Relaxed surfaces of Ba2K2Te3 (P213)

Miller indices refer to the conventional cell with roughly a = 10.3 Å. A slab's termination, or an adsorbate's site, needn't be the most stable one. Unless it was free, the lattice is the bulk crystal's, which may come from another functional.

A (111) slab (16 Ba, 16 K and 24 Te atoms), relaxed in r2SCAN+rVV10 with the first 28 atoms held:
56
Lattice="14.5818 0 0 7.2909 12.6282 0 0 0 29.3072" pbc="T T F"
Te 6.324 1.645 12.003
Te 9.995 4.654 12.003
Te 5.553 6.329 12.003
Ba 13.467 3.566 12.31
Ba 19.342 9.88 12.31
Ba 10.936 11.811 12.31
Ba 14.582 8.419 12.769
Te 11.795 0.522 13.438
Te 1.846 2.152 13.438
Te 8.232 9.954 13.438
K 17.247 5.748 13.853
K 10.936 7.446 13.853
K 15.562 12.062 13.853
Ba 7.291 4.209 14.13
Te 13.723 5.72 15.017
Te 17.348 9.025 15.017
Te 12.674 10.512 15.017
K 4.732 1.477 15.298
K 10.936 3.36 15.298
K 6.204 7.791 15.298
K 0 0 15.454
Te 8.17 1.624 16.554
Te 4.612 4.741 16.554
Te 9.091 6.263 16.554
Ba 15.8 3.506 16.732
Ba 9.718 9.82 16.732
Ba 18.227 11.93 16.732
K 14.582 8.419 17.073
K 15.391 3.109 8.016
K 9.579 10.373 8.016
K 18.776 11.774 8.016
Te 3.042 0.776 9.048
Te 12.388 2.247 9.048
Te 6.442 9.605 9.048
K 12.196 5.741 9.383
K 18.094 7.691 9.383
K 13.456 11.824 9.383
Te 15.555 5.677 10.526
Te 11.721 8.947 10.526
Te 16.469 10.632 10.526
K 0 0 10.808
Ba 9.703 1.495 10.95
Ba 3.734 3.478 10.95
Ba 8.436 7.655 10.95
Te 2.74 0.489 17.943
Te 12.788 2.128 17.943
Te 6.345 10.011 17.943
Ba 12.281 5.674 18.227
Ba 18.109 7.798 18.227
Ba 13.356 11.784 18.227
Ba 7.291 4.209 18.336
Te 15.551 5.792 19.276
Te 11.822 8.893 19.276
Te 16.372 10.572 19.276
Ba 0 0 19.672
K 14.582 8.419 21.15

A (310) slab (32 Ba, 32 K and 48 Te atoms), relaxed in r2SCAN+rVV10 with the first 43 atoms held:
112
Lattice="10.3109 0 0 0 32.6058 0 0 0 28.0387" pbc="T T F"
K 3.271 13.481 11.549
K 8.426 17.495 11.672
Te 3.865 23.622 11.697
K 5.924 9.296 11.767
Ba 0.788 25.586 11.793
Ba 3.439 1.085 11.885
K 9.542 3.919 11.94
Ba 4.367 20.197 11.927
Te 2.534 10.117 12.044
Te 7.777 26.565 11.996
Te 5.232 30.552 11.977
Te 10.234 14.277 12.061
K 1.884 30.222 12.864
Ba 6.872 14.132 12.971
Te 1.291 18.682 13.182
Te 6.446 2.511 13.3
Ba 1.716 7.062 13.511
K 7.04 23.577 13.618
Te 5.079 6.917 14.421
Te 7.689 11.076 14.438
K 4.387 17.275 14.542
Te 0.077 23.247 14.505
Te 2.622 27.234 14.486
Ba 9.523 0.997 14.555
Ba 8.595 20.108 14.597
K 0.768 11.898 14.714
Ba 5.944 28.213 14.689
K 3.271 3.699 14.809
Te 9.02 30.178 14.785
K 8.426 7.713 14.933
Te 3.865 13.84 14.958
K 5.924 32.12 15.028
Ba 0.788 15.804 15.053
Ba 3.439 23.91 15.146
Ba 4.367 10.415 15.188
Te 5.232 20.77 15.238
K 9.542 26.743 15.2
Te 2.534 0.336 15.305
Te 10.234 4.495 15.321
Te 7.777 16.784 15.256
K 1.884 20.441 16.125
Ba 6.872 4.35 16.231
Te 1.291 8.901 16.443
K 4.918 4.013 7.661
Te 5.394 26.462 7.945
K 8.848 27.268 7.934
Te 0.213 10.034 8.002
Te 7.877 30.657 8.023
K 9.882 13.525 8.119
Te 2.866 14.176 8.089
K 2.969 24.029 8.149
Te 8.833 17.15 8.201
Ba 9.793 20.489 8.249
K 0.819 31.198 8.204
Ba 8.217 7.541 8.27
Te 3.645 0.752 8.374
Ba 6.013 15.047 8.491
Ba 3.5 10.805 8.644
K 5.894 18.999 8.595
Ba 4.729 29.825 8.575
Te 8.153 4.14 8.72
Te 4.952 7.583 8.73
Ba 0.863 2.577 8.853
Te 2.674 20.033 8.89
Te 10.022 23.839 8.856
K 1.706 7.373 9.633
K 7.038 0.855 9.82
Ba 6.826 24.146 9.814
Te 6.548 12.195 10.034
Ba 1.702 16.824 9.977
Te 1.378 28.404 9.985
Te 7.684 20.838 11.149
Te 2.592 4.421 11.199
Ba 9.588 10.85 11.204
Te 5.055 16.704 11.247
K 4.379 27.097 11.22
Ba 8.615 29.86 11.23
Te 0.039 0.45 11.305
Ba 5.941 5.381 11.387
K 0.825 21.719 11.493
Te 8.979 7.425 11.611
Te 6.425 25.224 16.776
Ba 1.673 29.904 16.846
K 7.107 13.788 16.992
Ba 8.444 10.289 17.745
Ba 9.683 23.834 17.731
Te 7.504 1.463 17.783
Ba 5.964 18.28 17.8
Te 5.183 29.679 17.79
K 4.702 7.522 17.923
Te 0.195 13.195 17.928
Te 2.414 17.579 17.892
Ba 0.834 6.031 18.042
K 0.604 2.04 18.093
K 3.174 26.483 18.107
Te 8.766 20.465 18.298
K 5.788 22.27 18.277
Ba 4.158 0.531 18.387
Te 3.699 4.108 18.385
Ba 3.552 14.232 18.364
K 8.581 30.97 18.362
Te 5.189 11.046 18.465
Te 7.971 6.873 18.603
Te 10.202 27.191 18.591
Te 2.521 22.894 18.65
K 9.429 16.309 18.866
Ba 7.055 27.375 19.185
K 2.002 10.625 19.312
Te 1.385 31.771 19.608
Te 6.22 15.725 19.761
Ba 1.335 20.052 19.831
K 6.66 4.014 20.13

A (221) slab (24 Ba, 24 K and 36 Te atoms), relaxed in r2SCAN+rVV10 with the first 39 atoms held:
84
Lattice="14.5818 0 0 7.2909 21.8726 0 0 0 28.515" pbc="T T F"
K 14.582 2.793 11.99
Te 9.091 0.577 12.077
Ba 13.467 6.548 12.165
K 12.023 17.503 12.171
Te 6.324 4.616 12.392
Te 11.903 20.985 12.492
K 10.936 10.702 12.593
K 7.291 16.124 12.724
Te 12.674 13.968 12.879
Ba 8.509 19.845 12.999
K 17.247 9.067 13.055
Te 17.348 12.537 13.284
Te 15.461 17.986 13.34
Ba 3.645 2.33 13.357
Te 1.846 5.495 13.635
Ba 7.291 7.662 13.741
Ba 12.051 0.472 13.883
K 6.204 11.427 13.89
Te 11.795 3.926 14.079
Ba 18.227 15.8 14.144
Te 13.723 9.357 14.183
Te 20.135 18.844 14.554
Ba 9.718 13.77 14.718
Ba 14.582 21.064 14.722
K 8.271 2.992 14.774
Te 0.941 0.85 14.949
Te 9.995 17.233 15.01
K 10.936 7.162 15.096
K 14.582 12.514 15.427
Te 9.091 10.298 15.514
K 4.732 5.351 15.608
Ba 13.467 16.269 15.601
Te 6.324 14.337 15.829
Te 4.612 8.834 15.929
K 10.936 20.423 16.03
K 14.582 3.972 16.161
Te 5.383 1.817 16.316
Ba 15.8 7.694 16.436
K 17.247 18.789 16.492
K 15.356 4.883 8.211
K 12.266 7.817 8.688
Ba 6.429 18.122 9.043
Te 11.707 11.221 9.086
K 11.295 1.154 9.341
Te 12.339 4.377 9.453
K 9.856 21.359 9.665
Te 2.963 2.89 9.831
Ba 8.566 9.935 9.789
Te 15.534 8.152 9.894
Te 9.407 17.487 10.043
Ba 10.732 14.259 10.078
Te 18.935 15.988 10.489
K 6.163 1.534 10.573
Ba 4.828 12.619 10.638
Te 20.942 21.05 10.573
Ba 3.708 6.072 10.826
Te 5.514 9.244 11
Ba 14.418 11.081 11.317
K 15.602 15.282 11.417
Ba 9.659 4.173 11.497
Te 8.114 12.876 11.487
Te 10.058 7.592 11.59
K 17.948 19.32 11.67
Te 10.053 0.496 16.644
Te 8.184 5.815 16.645
Ba 18.199 12.22 16.776
Te 16.514 15.167 16.936
Ba 7.364 17.408 16.997
Ba 12.245 10.292 17.312
Ba 10.94 3.777 17.522
Te 11.801 13.739 17.458
Te 13.845 19.061 17.472
K 20.557 21.422 17.652
Ba 7.301 8.666 17.803
Te 12.657 6.876 17.984
Ba 2.289 1.558 18.115
Te 15.534 10.645 18.229
Te 2.595 5.084 18.308
K 7.271 0.236 18.663
K 11.178 17.439 18.733
Te 8.815 19.933 18.749
Te 13.598 2.487 19.247
K 14.642 13.745 19.321
Ba 14.606 5.399 20.188

A (301) slab (32 Ba, 32 K and 48 Te atoms), relaxed in r2SCAN+rVV10 with the first 45 atoms held:
112
Lattice="10.3109 0 0 0 32.6058 0 0 0 28.0207" pbc="T T F"
K 0.768 27.229 11.483
Te 6.446 0.902 11.623
K 3.271 2.822 11.578
K 8.426 15.111 11.702
Te 1.291 17.031 11.658
Ba 0.788 7.02 11.822
K 5.924 23.31 11.797
Ba 6.872 4.35 11.911
Ba 3.439 31.52 11.915
Te 5.079 14.224 12.032
K 1.884 20.441 12.017
Te 7.689 26.515 11.975
Te 2.622 10.163 12.12
Te 0.077 30.61 12.06
K 9.542 10.44 12.941
Ba 4.367 26.718 12.954
Te 9.02 21.95 13.204
Te 3.865 5.765 13.336
Ba 9.523 0.997 13.587
K 4.387 17.275 13.6
Te 7.777 17.552 14.421
K 7.04 7.274 14.524
Te 10.234 13.491 14.509
Te 5.232 29.71 14.481
Te 2.534 1.2 14.566
Ba 1.716 23.365 14.63
Ba 8.595 28.8 14.626
K 0.768 4.405 14.744
Ba 5.944 20.695 14.719
K 3.271 12.604 14.839
Te 6.446 10.683 14.883
Te 1.291 26.813 14.918
K 8.426 24.893 14.963
K 5.924 0.486 15.058
Ba 0.788 16.801 15.083
Te 7.689 3.691 15.235
Ba 3.439 8.696 15.175
Ba 6.872 14.132 15.171
Te 0.077 7.786 15.32
Te 5.079 24.006 15.293
K 1.884 30.222 15.277
Te 2.622 19.945 15.38
Ba 4.367 3.894 16.214
K 9.542 20.222 16.202
Te 9.02 31.732 16.465
K 7.672 20.429 7.384
Te 7.905 30.673 7.936
Te 5.609 10.084 7.988
K 6.314 13.568 8.02
Te 2.842 14.347 8.075
K 0.421 16.76 8.097
K 2.391 10.848 8.209
Te 0.026 26.562 8.169
Ba 5.647 0.623 8.335
Ba 2.031 3.935 8.255
Te 1.104 7.171 8.308
Te 6.284 23.774 8.298
Ba 8.745 9.454 8.448
K 3.246 25.768 8.37
K 8.35 5.548 8.492
Te 7.446 17.115 8.649
Ba 7.109 27.264 8.613
Ba 0.86 29.845 8.581
Te 5.308 4.039 8.749
Te 2.378 0.457 8.839
Te 0.417 20.708 8.836
Ba 3.618 21.805 9.03
K 9.426 0.601 9.738
K 4.436 7.43 9.783
Ba 4.343 16.744 9.806
Te 9.083 12.266 10.025
Ba 9.515 23.747 10.031
Te 3.957 28.649 10.068
Te 10.24 3.668 11.115
Te 7.761 7.703 11.224
Ba 1.75 13.525 11.2
Ba 8.621 19.034 11.216
K 7.066 30.076 11.249
Ba 5.925 10.941 11.348
Te 5.194 19.944 11.366
Te 2.52 24.048 11.375
Te 3.863 15.618 16.794
Ba 9.526 10.735 16.948
K 4.361 27.113 16.891
Ba 1.895 0.575 17.813
Ba 8.623 6.12 17.828
Te 5.097 6.687 17.842
Ba 5.766 30.492 17.846
Te 2.644 11.105 17.916
K 7.318 16.988 17.882
Te 10.008 23.194 17.92
Te 7.84 27.491 17.864
K 8.358 2.067 18.117
K 0.606 14.239 18.064
K 3.129 22.419 18.083
Ba 3.408 18.532 18.231
Te 1.077 3.879 18.341
Ba 0.947 26.477 18.341
Te 6.236 20.502 18.431
Ba 6.589 24.268 18.401
Te 5.137 1.213 18.535
K 6.029 9.86 18.464
Te 7.634 13.476 18.509
Te 2.527 29.747 18.61
K 1.849 7.733 18.847
Te 0.184 17.948 18.809
Ba 4.505 13.446 19.208
K 9.62 30.031 19.361
Te 9.029 8.808 19.638
Te 3.733 25.195 19.737
Ba 9.144 20.719 19.953
K 4.015 4.155 20.099

A (211) slab (24 Ba, 24 K and 36 Te atoms), relaxed in r2SCAN+rVV10 with the first 35 atoms held:
84
Lattice="14.5818 0 0 0 17.8589 0 0 0 28.4335" pbc="T T F"
K 7.291 8.486 11.963
Ba 7.291 17.404 11.995
Ba 0 3.967 12.115
Ba 2.427 9.92 12.109
K 2.665 1.088 12.247
Ba 4.76 5.498 12.169
K 4.732 14.439 12.185
K 10.936 2.689 12.813
Ba 10.936 7.318 12.813
Ba 10.936 11.91 12.813
K 10.936 16.213 12.813
Te 13.723 0.673 13.335
Te 8.232 5.191 13.258
Te 13.615 9.742 13.344
Te 8.17 14.158 13.419
Ba 1.218 15.873 14.214
K 6.204 2.533 14.29
Te 4.504 8.205 14.323
Ba 6.176 11.451 14.274
Te 2.704 12.579 14.348
Te 2.767 3.789 14.437
K 0.981 7.041 14.351
Te 4.612 17.097 14.458
Te 12.674 5.191 14.932
Te 9.137 9.742 14.867
Te 12.844 14.158 14.906
Te 9.091 0.673 14.965
K 7.291 7.041 16.05
K 0 2.533 16.172
Ba 0 11.451 16.205
Ba 9.718 3.967 16.319
Ba 7.291 15.873 16.324
K 12.023 8.486 16.395
Ba 12.051 17.404 16.378
K 9.956 12.994 16.456
K 12.505 2.967 8.042
Ba 9.363 16.209 8.091
K 9.455 7.343 8.229
Ba 12.494 11.7 8.251
K 3.466 4.366 8.651
K 3.869 8.589 8.69
Te 1.028 10.912 8.79
Ba 3.523 13.156 8.788
Te 6.24 15.461 8.774
Ba 3.731 17.828 8.794
Te 0.98 1.954 8.949
Te 6.359 6.318 8.942
Te 10.221 0.873 9.846
Te 11.579 14.42 9.776
Te 10.392 9.937 10.009
Te 11.624 5.309 10.11
K 13.644 8.209 10.098
Ba 8.366 3.935 10.168
K 8.151 12.753 10.175
Ba 13.608 17.368 10.227
Te 1.9 15.577 10.491
Te 5.491 2.131 10.581
Te 5.288 11.134 10.644
Te 1.882 6.589 10.736
K 0.046 12.943 11.96
Ba 3.578 5.939 17.291
Te 0.825 17.085 17.308
Ba 3.693 1.308 17.361
Te 6.571 12.534 17.432
Te 6.426 3.741 17.467
Te 0.76 8.121 17.577
K 3.767 10.363 17.582
K 3.524 14.672 17.673
Te 11.763 2.329 18.437
Ba 8.558 9.864 18.4
Ba 13.381 5.328 18.458
Te 10.092 15.715 18.47
Te 10.078 6.663 18.556
Te 11.779 11.094 18.612
K 13.266 14.347 18.817
K 8.545 0.899 18.866
Te 1.733 3.721 19.033
Te 5.717 8.039 19.137
Te 5.596 17.069 19.067
Te 1.514 12.431 19.174
K 14.513 1.052 20.027
Ba 7.397 5.476 20.047
Ba 14.406 9.953 20.174
K 7.418 14.492 20.164

A (201) slab (24 Ba, 24 K and 36 Te atoms), relaxed in r2SCAN+rVV10 with the first 30 atoms held:
84
Lattice="10.3109 0 0 0 23.0558 0 0 0 29.3314" pbc="T T F"
K 9.542 22.025 12.209
Te 2.534 12.648 12.511
K 1.884 9 12.708
K 5.924 11.872 12.896
K 0.768 15.795 13.14
K 7.04 18.667 13.328
Te 7.689 15.019 13.525
K 4.387 5.642 13.827
Te 9.02 10.326 14.097
Te 10.234 1.768 14.192
Te 0.077 19.061 14.189
Ba 3.439 19.983 14.174
Te 6.446 21.991 14.166
K 3.271 0.843 14.394
Ba 4.367 15.081 14.524
Te 7.777 5.8 14.68
Ba 6.872 2.308 14.939
Ba 0.788 4.964 15.229
Ba 5.944 8.87 15.419
Ba 1.716 11.525 15.709
Te 2.622 8.034 15.968
Ba 9.523 21.808 16.124
K 8.426 12.991 16.254
Te 5.079 12.066 16.455
Te 1.291 14.898 16.482
Ba 8.595 16.907 16.474
Te 5.232 17.828 16.459
Te 3.865 3.507 16.55
K 9.542 8.191 16.82
Te 2.534 21.87 17.122
K 1.223 0.354 7.725
K 6.473 3.059 7.863
Te 2.913 3.342 7.973
K 7.622 9.644 8.193
K 0.423 5.889 8.393
Te 7.405 6.2 8.887
K 4.532 19.396 9.266
Te 6.289 12.779 9.447
Te 8.876 1.209 9.567
Te 0.411 9.648 9.564
Te 0.033 15.583 9.707
K 3.222 14.695 9.83
Ba 3.601 10.745 9.906
Ba 4.305 5.622 10.068
Te 7.724 19.621 10.088
Ba 7.125 16.059 10.364
Ba 0.634 18.746 10.754
Te 2.636 21.76 10.905
Ba 6.056 22.804 10.872
Ba 1.652 2.271 11.012
Ba 9.554 12.487 11.239
K 8.33 3.901 11.567
Ba 8.597 7.75 11.78
Te 1.223 5.634 11.886
Te 5.183 8.573 11.894
Te 3.895 17.339 11.863
Te 5.025 2.816 12
K 1.857 18.199 17.329
K 5.907 21.219 17.495
K 0.915 1.886 17.706
K 7.052 4.824 17.782
Te 7.729 1.244 18.139
K 4.362 14.884 18.517
Te 9.057 19.553 18.741
Ba 3.495 6.003 18.785
Te 6.046 8.348 18.753
Te 9.93 10.899 18.825
Te 0.046 5.46 18.974
K 2.922 9.985 19.134
Te 7.843 15.17 19.435
Ba 6.617 11.828 19.55
Ba 4.48 1.434 19.661
Ba 0.915 13.94 19.816
Ba 5.814 18.12 19.901
Ba 2.038 20.741 20.27
Te 2.581 17.263 20.53
Ba 8.997 2.955 20.787
K 8.468 22.135 20.79
Ba 8.15 7.238 20.853
Te 5.257 21.347 20.912
Te 5.972 4.548 21.025
Te 3.744 12.586 21.001
Te 1.256 0.903 21.073
K 9.681 17.383 21.321

A (311) slab (32 Ba, 32 K and 48 Te atoms), relaxed in r2SCAN+rVV10 with the first 52 atoms held:
112
Lattice="14.5818 0 0 7.2909 24.1811 0 0 0 30.1368" pbc="T T F"
Te 11.903 2.994 12.173
K 13.495 6.267 12.581
K 12.023 18.358 12.581
Ba 18.227 15.758 12.759
Te 1.8 4.319 12.922
Te 10.057 7.479 12.944
Te 6.324 13.531 12.905
Ba 14.582 21.311 12.91
K 8.271 10.696 13.426
K 9.956 22.786 13.426
K 18.227 19.996 13.508
Te 11.795 11.847 13.601
Te 5.383 8.773 13.676
Te 15.461 17.867 13.747
Ba 14.582 1.464 13.798
Ba 4.76 2.961 14.118
Ba 13.467 15.052 14.118
K 10.936 0.083 14.263
K 7.291 5.94 14.435
Te 16.427 13.266 14.404
Te 9.995 16.15 14.387
Te 21.014 22.189 14.426
Ba 2.427 7.327 14.829
Ba 8.509 19.417 14.829
Te 8.232 2.47 15.136
Ba 10.936 4.642 15.068
K 14.582 10.4 15.099
Te 5.553 17.608 15.211
Te 11.903 20.58 15.282
K 4.732 11.763 15.69
K 13.495 23.853 15.69
Ba 10.936 9.163 15.868
Te 13.615 6.936 16.014
Ba 7.291 14.716 16.019
Te 16.382 21.905 16.031
Te 2.767 0.884 16.053
K 15.562 4.101 16.535
K 17.247 16.191 16.535
K 10.936 13.401 16.617
Te 4.504 5.252 16.71
Te 12.674 2.178 16.785
Te 8.17 11.272 16.856
Ba 14.582 19.05 16.907
Ba 6.176 8.457 17.227
Ba 19.342 20.548 17.227
K 10.936 17.67 17.371
Te 9.137 6.671 17.513
Te 17.286 9.555 17.496
Te 13.723 15.594 17.535
K 7.291 23.526 17.544
Ba 9.718 0.732 17.938
Ba 15.8 12.822 17.938
Ba 5.006 16.191 8.242
Te 8.121 15.564 8.855
Ba 16.641 20.794 8.868
Ba 10.783 17.531 9.034
Te 4.617 9.474 9.097
K 6.397 12.385 9.116
Te 13.534 19.946 9.521
K 12.572 1.139 9.58
Te 17.578 14.171 9.762
Te 9.231 10.742 9.913
Ba 11.05 22.284 9.852
Te 18.837 18.733 10.22
K 15.432 16.991 10.295
Te 1.035 0.047 10.406
K 3.502 2.599 10.442
K 9.894 5.227 10.499
Ba 7.106 8.165 10.717
Te 12.573 15.353 10.655
K 3.247 6.91 10.845
Te 17.5 23.015 11.03
Te 6.527 4.571 11.1
Te 9.223 19.786 11.148
Ba 20.919 21.561 11.145
Ba 11.99 9.632 11.233
K 14.7 12.667 11.155
Ba 9.675 13.782 11.593
Ba 3.66 11.192 11.801
Ba 8.406 1.826 11.862
Te 5.518 0.008 12.002
Te 15.357 9.121 12.005
K 7.331 16.91 12.048
K 7.193 3.718 18.135
Te 8.102 20.087 18.098
Te 12.885 10.798 18.356
Ba 10.948 22.096 18.47
Te 4.39 13.778 18.643
K 12.068 5.085 18.674
Ba 14.68 8.046 18.889
Te 8.948 15.225 18.952
Te 17.41 18.487 19.018
Te 6.414 0.342 19.05
K 6.075 17.158 19.065
Ba 3.479 2.471 19.193
K 9.879 9.759 19.503
Ba 7.267 12.653 19.797
Te 12.849 19.764 19.751
Te 19.03 23.022 19.805
K 3.767 6.583 19.942
K 15.833 21.425 19.884
Te 15.295 4.839 19.961
Ba 13.419 1.814 20.353
K 3.81 10.889 20.465
K 14.641 17.081 20.477
Te 1.695 0.036 20.567
Te 10.042 3.205 20.642
Te 6.652 9.146 20.675
Ba 8.214 6.119 20.915
K 7.187 21.413 21.084
Te 5.611 4.222 21.416
Ba 7.425 1.573 21.86

A (210) slab (24 Ba, 24 K and 36 Te atoms), relaxed in r2SCAN+rVV10:
84
Lattice="10.3109 0 0 0 23.0558 0 0 0 29.1884" pbc="T T F"
K 2.79 1.557 7.825
Te 9.892 1.961 8.24
Ba 9.729 21.644 8.283
K 7.2 11.708 8.593
Te 8.82 18.403 8.647
Te 1.172 6.749 8.842
K 5.873 20.305 8.84
Te 2.89 15.498 8.926
Te 2.656 21.358 8.882
Ba 5.993 16.479 9.296
K 9.908 14.998 9.353
Te 0.083 11.461 9.499
Ba 6.943 2.417 9.57
K 4.302 6.113 10.019
Ba 8.77 8.303 10.054
Ba 3.353 12.304 10.096
Te 5.413 9.397 10.405
Ba 1.724 18.369 10.493
Ba 0.682 4.244 10.812
Te 3.8 2.387 11.053
Te 7.601 22.48 11.057
Te 6.543 13.859 11.176
K 0.704 0.388 11.319
Te 7.617 5.219 11.253
K 2.007 8.968 11.292
Te 5.045 18.49 11.766
Ba 4.258 22.028 11.945
K 8.452 19.221 12.068
K 3.284 15.356 12.54
Ba 9.579 12.552 12.616
Te 10.241 16.14 12.795
K 6.995 2.54 13.33
K 5.991 11.173 13.338
Te 1.221 20.629 13.282
Te 2.64 6.305 13.439
Te 9.073 9.186 13.384
Te 2.601 12.06 13.484
Ba 5.94 7.316 13.581
Ba 6.923 16.133 13.897
Te 0.031 2.276 14.086
K 9.564 5.848 14.196
Ba 3.38 3.164 14.512
Ba 8.535 22.197 14.676
K 4.409 19.513 14.992
Te 5.187 0.03 15.103
Ba 1.767 9.228 15.292
Ba 0.784 18.045 15.608
Te 7.757 13.301 15.704
Te 7.795 19.057 15.749
Te 3.917 16.176 15.805
Te 6.377 4.732 15.907
K 0.835 14.188 15.85
K 1.84 22.822 15.858
Te 5.086 9.221 16.393
K 8.439 10.005 16.649
Ba 4.423 12.81 16.573
K 3.297 6.14 17.12
Ba 9.413 3.333 17.243
Te 10.201 6.871 17.422
K 5.86 1.917 17.869
K 7.162 16.393 17.896
Te 2.462 20.142 17.936
Te 1.387 11.502 18.012
Te 2.446 2.881 18.131
Te 8.956 22.974 18.135
Ba 5.838 21.117 18.377
Ba 6.88 6.993 18.695
Te 0.257 15.964 18.783
Ba 8.508 13.058 19.092
Ba 3.615 17.059 19.134
K 9.458 19.248 19.169
Ba 1.788 22.945 19.618
Te 5.238 13.901 19.689
K 4.752 10.364 19.835
Ba 0.837 8.882 19.892
Te 7.811 4.003 20.306
K 0.717 5.057 20.348
Te 8.045 9.863 20.262
Te 6.327 18.612 20.346
Te 3.665 6.958 20.541
K 2.045 13.653 20.595
Te 4.736 0.344 20.948
Ba 4.574 3.718 20.905
K 7.945 0.748 21.363

A (100) slab (8 Ba, 8 K and 12 Te atoms), relaxed in r2SCAN+rVV10 with the first 12 atoms held:
28
Lattice="10.3109 0 0 0 10.3109 0 0 0 26.0227" pbc="T T F"
Ba 0.788 0.788 11.222
K 9.542 4.387 11.202
Te 10.234 7.777 11.724
Ba 6.872 8.595 12.15
K 3.271 7.04 12.318
Te 6.446 5.232 12.967
Te 3.865 0.077 13.055
K 7.04 1.884 13.705
Ba 3.439 3.439 13.873
Te 0.077 2.622 14.298
Ba 9.523 5.944 14.801
K 0.768 9.542 14.821
Te 1.347 10.103 8.017
K 8.377 9.327 8.159
Ba 2.041 7.069 8.847
Te 5.396 7.559 9.167
K 4.357 0.549 9.406
Ba 5.772 4.316 9.87
Te 7.673 1.473 10.378
Te 2.55 3.882 10.45
Te 2.637 6.628 15.645
Te 7.761 9.038 15.573
Ba 4.539 9.471 16.153
K 5.954 5.705 16.617
Te 4.915 2.404 16.856
Ba 8.27 1.914 17.176
K 1.934 4.171 17.863
Te 8.963 4.947 18.005

A (310) slab (32 Ba, 32 K and 48 Te atoms), relaxed in r2SCAN+rVV10 with the first 50 atoms held:
112
Lattice="10.3109 0 0 0 32.6058 0 0 0 28.725" pbc="T T F"
Te 2.622 14.192 12.347
Te 5.079 26.48 12.282
Te 7.689 30.64 12.299
K 4.387 4.233 12.403
Te 0.077 10.205 12.366
Ba 9.523 20.561 12.416
Ba 8.595 7.066 12.458
Ba 5.944 15.171 12.55
Te 9.02 17.136 12.646
K 0.768 31.462 12.575
K 3.271 23.263 12.67
Te 3.865 0.798 12.819
K 8.426 27.276 12.794
Ba 0.788 2.762 12.914
K 5.924 19.077 12.889
Ba 3.439 10.867 13.007
Ba 4.367 29.978 13.049
Te 7.777 3.741 13.117
Te 5.232 7.728 13.099
K 9.542 13.701 13.061
Te 2.534 19.899 13.166
Te 10.234 24.059 13.182
K 1.884 7.398 13.986
Ba 6.872 23.914 14.092
Te 1.291 28.464 14.304
Te 6.446 12.293 14.421
Ba 1.716 16.844 14.633
K 7.04 0.753 14.739
Te 5.079 16.698 15.543
Te 0.077 0.423 15.626
Te 2.622 4.41 15.608
Te 7.689 20.858 15.559
Ba 9.523 10.779 15.676
K 4.387 27.057 15.664
Ba 8.595 29.89 15.718
Ba 5.944 5.389 15.811
K 0.768 21.68 15.836
Te 9.02 7.354 15.906
K 3.271 13.481 15.931
K 5.924 9.296 16.15
K 8.426 17.495 16.055
Te 3.865 23.622 16.079
Ba 0.788 25.586 16.175
Ba 3.439 1.085 16.267
K 9.542 3.919 16.322
Ba 4.367 20.197 16.309
Te 2.534 10.117 16.426
Te 10.234 14.277 16.443
Te 7.777 26.565 16.378
Te 5.232 30.552 16.359
Te 6.643 31.786 7.981
K 7.133 20.386 8.189
Ba 1.85 3.649 8.458
K 4.905 13.705 8.736
Te 4.999 3.678 9.029
K 3.488 0.07 9.144
Te 0.041 19.743 9.086
Ba 9.416 30.358 9.146
Te 7.832 7.779 9.159
Te 2.84 23.89 9.156
K 0.707 8.521 9.279
Te 3.624 10.553 9.424
Ba 8.402 16.932 9.401
Te 8.808 26.831 9.354
K 5.73 28.955 9.433
K 8.305 4.421 9.472
Ba 5.964 24.968 9.542
Te 5.161 17.627 9.574
K 9.858 23.501 9.555
Ba 4.679 7.176 9.789
Te 8.076 13.692 9.845
Ba 3.291 20.673 9.837
Te 0.049 1.267 9.853
Ba 0.885 12.367 10.009
Te 2.421 29.672 10.095
Ba 6.868 1.049 10.709
K 1.916 17.197 10.764
Te 1.351 5.689 10.971
K 7.029 10.566 11.089
Te 6.536 22.007 11.085
Ba 1.646 26.647 11.126
Ba 6.801 14.111 17.599
Te 1.381 18.75 17.64
K 1.874 30.192 17.636
Te 6.506 2.462 17.754
Ba 1.712 7.102 18.016
K 7.071 23.561 17.961
Te 7.576 11.085 18.63
Ba 6.04 28.39 18.716
Ba 9.834 0.975 18.936
Te 5.205 6.884 18.872
Ba 8.447 20.085 18.888
Te 2.921 27.065 18.88
Ba 0.809 15.789 19.183
K 4.702 17.256 19.17
Te 0.005 23.13 19.151
K 3.149 3.731 19.253
K 0.574 11.802 19.292
Ba 3.247 23.825 19.324
Te 8.78 30.204 19.301
Te 3.652 13.926 19.371
K 5.862 32.236 19.446
Te 2.677 0.372 19.566
K 8.643 8.081 19.58
Ba 4.26 10.399 19.579
Te 7.995 16.867 19.569
Te 5.196 21.014 19.639
Te 10.154 4.474 19.696
K 10.061 27.052 19.989
Ba 7.005 4.502 20.267
K 1.977 20.371 20.536
Te 1.488 8.971 20.744
